Relaxed crystal structures

Ni7O8 (Fm-3m), relaxed in r2SCAN+U+rVV10:
{"group": "Fm-3m", "cell": {"a": 8.27}, "sites": [["Ni", "4a", 0, 0, 0], ["Ni", "24d", 0, 0.25, 0.25], ["O", "8c", 0.25, 0.25, 0.25], ["O", "24e", 0.2265, 0, 0]]}

Ni2SiO4 (Fd-3m), relaxed in r2SCAN+U+rVV10:
{"group": "Fd-3m", "origin": 2, "cell": {"a": 8.038}, "sites": [["Ni", "16d", 0.5, 0.5, 0.5], ["Si", "8a", 0.125, 0.125, 0.125], ["O", "32e", 0.2438, 0.2438, 0.2438]]}

Ni3O4 (Cmmm), relaxed in r2SCAN+U+rVV10:
{"group": "Cmmm", "cell": {"a": 5.913, "b": 8.174, "c": 2.84}, "sites": [["Ni", "2a", 0, 0, 0], ["Ni", "4f", 0.25, 0.25, 0.5], ["O", "4h", 0.208, 0, 0.5], ["O", "4i", 0, 0.2275, 0]]}

Ni7O8 (P4/mmm), relaxed in r2SCAN+U+rVV10:
{"group": "P4/mmm", "cell": {"a": 5.848, "c": 4.095}, "sites": [["Ni", "1a", 0, 0, 0], ["Ni", "2f", 0, 0.5, 0], ["Ni", "4k", 0.2593, 0.2593, 0.5], ["O", "4j", 0.2266, 0.2266, 0], ["O", "1b", 0, 0, 0.5], ["O", "1d", 0.5, 0.5, 0.5], ["O", "2e", 0, 0.5, 0.5]]}

Ni2SiO4 (Cmmm), relaxed in r2SCAN+U+rVV10:
{"group": "Cmmm", "cell": {"a": 5.996, "b": 8.156, "c": 2.762}, "sites": [["Si", "2a", 0, 0, 0], ["Ni", "4f", 0.25, 0.25, 0.5], ["O", "4h", 0.1995, 0, 0.5], ["O", "4i", 0, 0.2164, 0]]}
